Relaxed structures: amorphous Hf91La9 oxynitride with 10% N

A learned potential made each cell by melting and quenching, and DFT then relaxed it at 0 K.

A cell of the glass, with its volume free (Hf33La3N7O60), relaxed in r2SCAN+rVV10:
103
Lattice="10.8933 0 0 0 10.8933 0 0 0 10.8933" pbc="T T T"
O 6.435 8.979 0.018
Hf 1.377 4.326 0.095
Hf 9.887 1.634 0.387
Hf 2.639 1.268 0.478
O 7.861 1.309 0.541
Hf 6.667 5.039 0.517
Hf 10.231 6.713 0.716
O 5.892 3.033 0.865
O 4.121 7.718 0.955
Hf 4.696 9.698 1.036
O 10.404 4.642 1.051
O 10.25 10.725 1.057
O 0.894 2.177 1.19
O 4.802 5.343 1.27
La 8.236 9.53 1.308
O 2.735 10.333 1.291
O 1.043 7.172 1.7
O 6.754 6.745 1.919
Hf 3.915 3.796 2.057
O 6.328 0.226 2.173
O 3.515 1.769 2.242
O 7.604 4.353 2.221
N 1.906 4.563 2.177
O 9.352 2.382 2.286
O 9.228 7.47 2.294
La 0.887 9.508 2.293
Hf 7.234 2.23 2.352
Hf 4.855 6.883 2.741
Hf 0.1 3.458 2.821
N 4.922 9.1 3.086
Hf 8.025 6.024 3.359
O 5.398 2.693 3.544
Hf 1.389 6.27 3.493
O 10.317 5.325 3.609
O 4.183 4.988 3.713
O 7.846 9.163 3.667
O 3.063 7.372 3.906
O 1.612 2.448 3.952
Hf 6.405 10.423 4.096
O 10.458 10.407 4.134
O 2.256 10.69 4.144
O 7.66 1.326 4.157
Hf 3.468 1.48 4.193
O 0.427 7.916 4.21
O 6.162 6.278 4.487
Hf 9.514 8.646 4.706
Hf 3.512 9.17 4.715
O 7.892 4.338 4.758
Hf 5.723 4.203 4.885
O 10.42 3.329 5.063
O 4.703 0.14 5.167
O 8.766 6.808 5.162
Hf 8.584 2.431 5.616
O 1.21 5.383 5.575
O 3.56 2.928 5.662
Hf 1.538 3.356 5.745
Hf 9.896 5.315 5.834
O 5.136 8.634 5.801
Hf 0.525 10.652 5.87
O 7.223 10.385 6.169
O 6.725 2.753 6.388
O 2.271 9.523 6.445
N 9.944 9.242 6.57
N 9.766 1.117 6.676
O 1.461 1.501 6.697
O 5.261 4.804 6.742
Hf 5.402 6.887 6.793
Hf 5.542 10.136 7.297
N 9.022 4.055 7.355
O 10.558 6.461 7.481
O 3.568 6.57 7.592
O 7.137 6.256 7.749
Hf 8.591 10.646 7.687
O 3.964 0.288 7.833
O 1.619 3.926 7.778
Hf 6.909 4.153 7.853
Hf 1.694 5.985 8.065
La 3.56 2.565 8.165
N 5.469 8.333 8.324
O 0.432 10.322 8.299
Hf 0.122 1.6 8.372
Hf 10.521 8.349 8.448
Hf 2.437 9.985 8.479
O 6.753 0.307 8.633
O 1.641 7.992 8.661
O 8.516 8.861 8.745
O 5.595 3 8.932
Hf 9.552 4.585 9.289
O 9.426 0.808 9.363
O 1.962 1.017 9.426
Hf 7.073 7.646 9.407
N 10.769 3.054 9.825
O 0.278 5.78 9.817
Hf 3.952 7.259 9.834
O 7.725 3.851 9.853
O 2.689 5.652 9.873
O 5.689 6.188 9.97
O 3.546 9.251 9.959
Hf 6.279 1.625 10.205
O 8.388 6.231 10.496
O 10.276 8.354 10.52
O 4.636 0.71 10.77
O 3.12 3.208 10.883

A cell of the glass, with its volume free (Hf31La4N6O59), relaxed in r2SCAN+rVV10:
100
Lattice="10.9122 0 0 0 10.9122 0 0 0 10.9122" pbc="T T T"
Hf 8.79 1.587 0.039
O 6.764 0.637 0.075
Hf 5.602 2.435 0.271
La 1.74 0.898 0.409
O 6.996 6.008 0.527
O 4.225 1.001 0.584
O 9.35 4.793 0.573
O 5.419 9.01 0.646
O 10.351 7.406 0.74
Hf 3.376 8.567 0.887
O 9.005 10.799 1.02
Hf 7.177 9.927 1.302
Hf 8.557 6.769 1.52
O 3.495 6.58 1.622
O 1.51 8.398 1.706
Hf 10.399 9.428 1.652
Hf 1.134 6.363 1.784
O 0.757 4.178 1.894
O 8.473 2.537 2.03
O 3.25 10.194 2.051
O 5.718 2.444 2.298
O 0.682 10.894 2.296
Hf 9.653 4.074 2.465
N 8.425 8.621 2.516
Hf 4.349 0.876 2.719
O 2.647 1.997 2.762
O 8.075 5.328 2.913
O 10.292 6.226 2.878
N 6.428 10.83 3.046
O 8.858 0.485 3.565
Hf 1.773 3.671 3.582
O 1.796 5.821 3.607
Hf 7.235 1.875 3.651
O 3.787 4.195 3.69
Hf 1.939 9.8 3.666
Hf 3.842 6.394 3.772
O 5.798 6.706 3.772
O 0 8.889 3.788
O 10.72 2.894 3.998
O 3.051 8.179 4.064
Hf 7.964 9.687 4.225
O 3.613 10.845 4.426
Hf 7.298 5.874 4.729
Hf 10.371 7.184 4.724
O 6.602 4.029 4.753
Hf 10.192 1.023 4.893
O 1.172 0.237 5.135
N 5.751 1.6 5.226
Hf 4.75 3.489 5.32
O 9.377 5.358 5.295
O 8.535 7.872 5.285
O 6.289 9.208 5.345
O 8.663 2.447 5.394
O 1.304 4.164 5.581
O 3.843 5.563 5.782
Hf 5.032 10.7 5.814
N 8.964 10.534 6.048
O 0.797 7.241 6.103
Hf 10.159 3.833 6.291
O 3.326 2.383 6.481
O 6.683 6.654 6.579
Hf 1.916 5.752 6.805
O 10.839 1.724 6.882
Hf 1.938 0.955 6.957
Hf 7.375 8.686 7.014
O 5.328 3.978 7.217
O 3.528 10.487 7.32
La 7.237 2.122 7.351
O 3.347 7.504 7.36
Hf 4.958 6.181 7.532
O 6.39 10.629 7.454
O 0.285 4.862 7.68
O 0.937 10.23 7.814
Hf 9.872 10.768 7.817
O 8.704 3.89 7.998
O 9.006 8.968 8.243
Hf 3.792 3.102 8.435
Hf 2.286 8.813 8.407
N 3.06 5.048 8.492
O 6.033 8.262 8.479
O 2.227 1.848 8.834
O 0.911 7.528 8.896
O 8.762 1.011 8.969
O 5.331 1.929 9.045
N 5.8 5.596 9.334
O 9.14 6.279 9.357
La 5.088 10.582 9.406
Hf 7.75 4.904 9.673
Hf 10.072 8.024 9.697
La 0.149 4.316 9.839
O 3.989 7.49 10.088
O 2.841 9.744 10.153
Hf 6.143 7.455 10.311
O 7.412 3.08 10.435
Hf 3.586 5.52 10.407
O 10.852 9.74 10.545
O 4.014 3.579 10.629
O 10.681 2.169 10.791
O 7.927 8.379 10.822
O 1.657 5.697 10.877

A cell of the glass, with its volume free (Hf33La3N7O60), relaxed in r2SCAN+rVV10:
103
Lattice="11.0919 0 0 0 11.0919 0 0 0 11.0919" pbc="T T T"
O 2.704 2.401 0.08
O 1.461 7.581 0.238
Hf 3.158 0.443 0.336
Hf 10.533 7.542 0.34
O 6.857 7.744 0.289
La 4.803 3.64 0.505
O 3.063 5.415 0.453
O 10.304 0.822 0.701
O 3.891 9.675 1.006
O 7.397 10.91 0.991
La 9.746 3.292 1.149
O 4.684 1.336 1.319
O 10.825 5.767 1.336
Hf 7.876 9.054 1.353
Hf 2.073 9.135 1.542
La 4.908 7.211 1.607
O 1.782 0.155 1.81
N 7.235 2.783 1.79
O 0.045 9.112 1.796
O 9.065 7.482 1.86
Hf 1.733 5.406 2.023
Hf 6.425 1.026 2.126
O 5.903 5.251 2.175
Hf 10.937 11.064 2.402
O 0.76 3.666 2.528
O 2.684 7.365 2.498
O 6.366 8.758 2.774
O 9.996 1.804 3.031
O 3.297 4.701 3.032
O 8.955 4.552 3.207
Hf 9.838 6.274 3.213
Hf 6.945 4.086 3.353
O 9.269 10.217 3.454
O 0.688 6.396 3.703
O 2.191 9.62 3.77
O 5.316 2.832 3.978
O 6.919 0.27 4.058
O 2.454 1.821 4.209
Hf 0.526 2.571 4.195
O 0.423 0.43 4.352
Hf 2.036 7.748 4.437
Hf 8.906 0.98 4.521
Hf 5.644 9.421 4.49
Hf 3.479 3.514 4.561
O 8.964 7.39 4.646
O 4.531 11.073 4.625
O 7.597 2.52 4.937
O 4.222 8.063 4.933
Hf 2.444 0.031 5.196
O 1.518 4.009 5.226
O 7.278 5.27 5.232
Hf 9.791 9.206 5.292
Hf 5.82 1.45 5.484
O 10.069 2.526 5.613
O 0.512 8.553 5.7
O 6.932 8.989 5.891
O 3.9 4.578 6.137
O 2.377 6.711 6.07
N 9.288 11.055 6.215
O 4.077 1.776 6.413
Hf 8.247 3.785 6.443
Hf 7.7 7 6.353
O 1.288 0.407 6.832
O 3.27 9.796 6.772
Hf 1.876 4.897 7.025
Hf 3.742 7.783 7.056
N 9.172 8.38 7.089
O 6.303 0.378 7.231
O 0.054 5.8 7.184
N 6.451 3.193 7.358
O 5.746 6.814 7.368
Hf 10.484 1.443 7.465
O 8.402 5.561 7.613
O 0.792 3.172 7.655
Hf 7.915 10.151 7.663
Hf 5.104 4.751 7.779
Hf 11.079 7.782 7.776
N 9.214 3.05 8.122
O 3.486 5.973 8.152
Hf 4.913 1.581 8.348
N 2.111 8.146 8.435
Hf 1.982 10.282 8.439
O 0.017 9.691 8.527
O 3.763 3.298 8.698
O 9.086 0.302 8.848
O 6.95 8.821 8.751
Hf 10.331 4.699 8.938
O 0.629 1.098 9.184
O 1.506 5.003 9.177
O 3.55 0.408 9.302
Hf 7.432 3.471 9.337
Hf 1.704 2.87 9.513
O 10.458 6.828 9.538
N 6.06 5.017 9.63
Hf 6.278 7.14 9.571
O 6.083 2.098 9.933
Hf 2.586 6.64 9.87
O 4.45 7.433 10.203
Hf 10.479 10.772 10.178
O 0.061 3.487 10.402
O 8.811 4.541 10.357
O 1.571 10.226 10.607
O 9.383 9.186 10.93

A cell of the glass, with its volume free (Hf33La3N7O60), relaxed in r2SCAN+rVV10:
103
Lattice="10.9714 0 0 0 10.9714 0 0 0 10.9714" pbc="T T T"
Hf 1.252 7.583 0.113
O 4.354 5.567 0.244
Hf 7.427 8.518 0.326
O 10.116 0.395 0.405
Hf 6.101 1.527 0.555
O 0.078 3.141 0.575
N 5.403 8.788 0.688
Hf 1.073 0.286 1.12
O 3.003 7.993 1.183
O 7.003 10.637 1.206
La 2.386 3.96 1.293
N 9.048 4.93 1.377
O 7.923 2.04 1.515
Hf 4.796 6.966 1.566
O 8.956 9.004 1.595
O 6.858 6.935 1.656
O 2.231 1.643 1.991
O 0.49 7.295 1.963
Hf 8.845 0.138 2.115
Hf 10.034 3.344 2.339
O 6.091 4.189 2.455
O 0.723 9.874 2.529
O 5.364 1.264 2.554
Hf 5.494 9.994 2.55
O 3.554 10.341 2.623
O 10.473 1.234 2.806
Hf 7.733 5.529 2.814
O 3.502 5.788 2.793
O 0.736 4.084 3.138
Hf 10.069 8.101 3.078
O 4.919 8.149 3.343
Hf 6.898 2.587 3.536
La 2.487 8.171 3.532
Hf 3.128 1.051 3.713
O 7.916 0.945 3.913
O 3.311 3.176 3.94
N 8.583 3.821 3.864
O 9.374 9.947 3.924
Hf 4.777 4.742 3.962
O 9.098 6.587 3.967
O 6.726 9.704 4.191
Hf 0.298 10.817 4.361
N 6.247 6.063 4.566
O 0.332 8.544 4.672
O 1.349 1.583 4.783
Hf 1.723 4.184 4.946
O 2.274 10.288 4.892
O 1.525 6.183 4.987
N 5.899 3.251 5.135
Hf 6.058 8.068 5.232
O 4.316 0.79 5.37
Hf 9.287 4.832 5.538
Hf 8.207 10.827 5.524
O 10.125 0.597 5.886
O 10.89 3.735 5.875
O 4.025 4.86 5.879
O 4.215 8.308 5.974
Hf 4.361 2.614 6.32
Hf 0.644 7.446 6.358
O 2.36 3.03 6.589
Hf 6.04 5.198 6.565
O 9.947 6.435 6.555
O 7.115 9.532 6.703
Hf 3.405 10.416 6.749
O 6.878 7.003 6.839
Hf 0.654 1.779 6.888
O 7.934 4.275 6.932
O 7.453 1.092 7.056
O 10.42 9.01 7.222
O 1.994 8.818 7.282
O 1.814 6.224 7.654
N 2.028 0.48 7.822
O 4.592 1.035 7.828
O 5.495 3.458 7.836
Hf 3.612 7.502 7.862
O 4.877 5.98 8.225
La 8.697 7.738 8.163
Hf 7.384 2.719 8.311
Hf 6.318 10.582 8.319
N 4.535 9.391 8.442
O 10.468 0.551 8.503
O 0.421 3.022 8.476
Hf 0.627 9.861 8.61
Hf 1.105 4.876 8.926
O 10.191 5.502 9.188
O 2.933 3.703 9.298
Hf 3.284 1.621 9.423
O 8.936 3.033 9.518
O 7.472 9.468 9.499
O 6.769 1.24 9.612
Hf 4.843 4.521 9.675
O 2.855 7.699 9.668
O 6.836 4.247 9.831
O 10.872 8.342 9.788
Hf 10.505 1.919 9.997
O 7.967 6.89 10.214
O 1.575 1.41 10.384
Hf 8.685 5.001 10.402
Hf 3.821 9.337 10.505
O 4.362 0.332 10.636
O 1.765 9.839 10.727
O 4.634 2.771 10.847
O 1.463 5.602 10.755

A cell of the glass, with its volume free (Hf33La3N7O60), relaxed in r2SCAN+rVV10:
103
Lattice="10.8726 0 0 0 10.8726 0 0 0 10.8726" pbc="T T T"
Hf 7.573 10.776 0.041
O 1.982 7.517 0.168
O 6.773 3.879 0.475
Hf 8.858 4.344 0.531
La 0.205 1.041 0.656
O 5.995 6.839 0.736
Hf 7.951 7.373 0.681
Hf 5.191 8.724 0.746
O 3.278 9.744 0.799
O 2.697 4.212 0.854
O 10.643 5.343 0.947
Hf 4.425 0.822 1.34
Hf 4.245 5.668 1.362
O 6.576 1.229 1.596
O 9.712 8.047 1.632
O 7.073 9.175 1.604
O 8.923 10.774 1.664
O 2.558 1.164 2.01
O 8.339 5.793 2.017
Hf 2.106 8.458 2.014
O 8.641 3.005 2.15
O 4.003 7.567 2.123
O 4.594 2.639 2.319
O 0.79 9.979 2.252
O 0.593 2.697 2.438
Hf 6.539 3.212 2.391
Hf 2.584 3.168 2.643
O 5.597 5.044 2.644
O 5.092 10.111 2.746
Hf 10.083 6.317 2.913
O 1.143 6.919 2.881
Hf 7.228 0.071 3.103
Hf 9.918 9.581 3.092
O 3.084 5.079 3.161
Hf 9.918 2.882 3.709
O 9.203 0.771 3.898
O 6.392 7.463 3.989
O 2.675 8.685 4.041
O 10.624 4.779 4.122
O 7.166 3.937 4.199
O 9.398 7.818 4.163
La 2.245 0.297 4.304
Hf 4.712 8.618 4.343
O 6.552 1.405 4.465
O 3.128 2.465 4.561
Hf 5.96 5.576 4.579
Hf 2.22 6.224 4.624
O 7.592 9.831 4.796
O 0.09 10 4.816
O 0.451 1.981 5.074
O 4.123 6.737 5.228
O 4.447 10.369 5.245
Hf 7.854 7.895 5.521
O 9.161 3.002 5.636
O 0.91 7.141 5.744
O 7.581 5.91 5.855
Hf 9.854 0.71 5.966
Hf 7.115 2.949 6.014
O 5.288 4.249 5.961
O 2.284 4.679 6.018
Hf 6.181 10.775 6.139
Hf 3.717 3.073 6.348
O 5.952 8.567 6.31
Hf 0.982 8.981 6.457
Hf 0.388 3.546 6.58
O 2.002 10.749 6.576
O 7.942 1.068 6.811
O 5.29 1.677 6.819
N 10.409 10.064 7.359
O 2.131 2.638 7.547
O 10.261 4.956 7.54
N 8.395 7.923 7.523
N 10.502 1.905 7.634
Hf 8.499 5.777 7.86
N 7.529 3.748 7.965
La 3.679 6.385 7.977
O 2.2 8.227 7.998
O 6.043 10.375 8.106
O 6.099 6.254 8.246
Hf 1.268 0.782 8.286
Hf 6.371 8.36 8.448
O 4.519 3.382 8.473
Hf 8.722 2.112 8.706
O 3.333 0.145 8.835
Hf 5.116 1.173 8.94
Hf 9.546 9.122 8.922
O 1.92 5.145 9.105
O 10.473 7.46 9.426
Hf 6.263 4.618 9.501
N 4.585 8.219 9.588
Hf 2.79 9.26 9.646
O 9.214 0.22 9.746
O 6.982 1.532 9.675
Hf 2.926 3.463 9.83
O 0.908 10.229 9.792
O 1.503 2.058 9.98
N 8.173 5.738 9.985
N 7.675 8.864 10.006
O 4.408 5.182 10.223
O 9.62 2.879 10.314
Hf 0.736 6.188 10.304
O 4.229 2.026 10.598
O 5.48 10.613 10.728

A cell of the glass, with its volume free (Hf31La4N6O59), relaxed in r2SCAN+rVV10:
100
Lattice="10.6377 0 0 0 10.6377 0 0 0 10.6377" pbc="T T T"
O 1.063 6.548 0.149
O 4.887 6.997 0.165
N 9.761 8.355 0.349
O 0.823 10.3 0.3
O 9.863 1.801 0.418
O 6.341 4.476 0.376
O 1.17 3.395 0.648
O 7.359 7.195 0.732
O 2.68 1.337 0.89
Hf 3.02 6.819 0.979
O 6.878 1.818 1.071
La 4.173 3.29 1.073
Hf 5.774 8.516 1.24
Hf 9.531 10.392 1.224
O 4.971 10.495 1.295
Hf 2.799 10.074 1.364
O 8.66 4.124 1.626
Hf 10.368 7.112 1.887
O 7.511 9.817 1.915
Hf 7.313 5.591 1.986
Hf 10.355 3.057 2.187
O 3.253 5.289 2.214
O 3.939 8.348 2.236
O 1.52 7.738 2.403
O 0.305 5.215 2.762
Hf 6.343 0.91 2.867
O 9.697 1.164 2.851
O 9.995 8.998 2.924
O 5.853 4.861 2.997
O 4.749 2.259 3.104
O 1.996 10.294 3.14
O 1.608 2.885 3.162
N 8.708 6.556 3.242
O 6.227 7.891 3.157
Hf 8.073 8.604 3.61
Hf 2.062 4.698 3.683
O 9.486 3.499 4.036
O 7.071 2.415 4.098
O 5.078 10.432 4.24
Hf 4.518 8.273 4.346
Hf 1.167 8.797 4.317
O 7.647 10.629 4.284
La 2.996 1.398 4.43
Hf 5.519 3.784 4.566
O 2.69 7.462 4.728
Hf 8.971 1.652 4.759
Hf 9.672 5.392 4.801
O 3.546 4.058 4.927
O 5.062 6.505 5.049
O 0.043 7.236 5.193
O 0.938 4.664 5.42
O 7.747 8.379 5.548
O 0.204 1.614 5.648
O 10.451 9.732 5.645
O 2.435 9.919 5.694
Hf 6.244 0.047 6.046
O 6.555 4.667 6.071
O 5.308 2.026 6.151
O 5.351 8.793 6.236
O 8.636 6.314 6.366
Hf 6.402 6.817 6.485
N 7.948 1.165 6.565
O 2.402 1.983 6.632
La 2.785 6.074 6.685
Hf 9.5 8.27 6.687
N 9.17 3.721 6.802
Hf 1.179 0.206 6.944
Hf 0.528 3.232 6.946
Hf 7.086 3.005 7.259
N 4.766 6.655 7.794
O 8.049 9.326 7.83
O 0.692 5.103 7.931
O 5.301 0.308 7.97
Hf 3.961 2.011 8.021
O 1.98 7.825 8.051
O 4.961 3.759 8.199
Hf 9.082 5.354 8.174
O 10.567 9.716 8.201
Hf 8.865 0.543 8.294
O 0.012 1.626 8.301
La 4.11 8.875 8.441
O 7.249 6.724 8.575
O 9.798 7.328 8.561
O 2.438 0.355 8.66
O 7.387 4.384 8.784
O 2.124 3.059 8.892
N 7.48 1.876 9.051
Hf 5.483 5.487 9.277
Hf 0.78 8.46 9.62
Hf 8.111 8.266 9.699
Hf 1.284 4.737 9.838
O 4.627 1.82 9.944
O 9.74 4.428 9.878
O 6.142 9.189 9.941
Hf 6.202 0.636 10.12
Hf 1.212 1.593 10.132
O 3.297 5.223 10.129
O 8.372 10.368 10.162
Hf 8.012 3.286 10.479
O 2.711 8.65 10.516
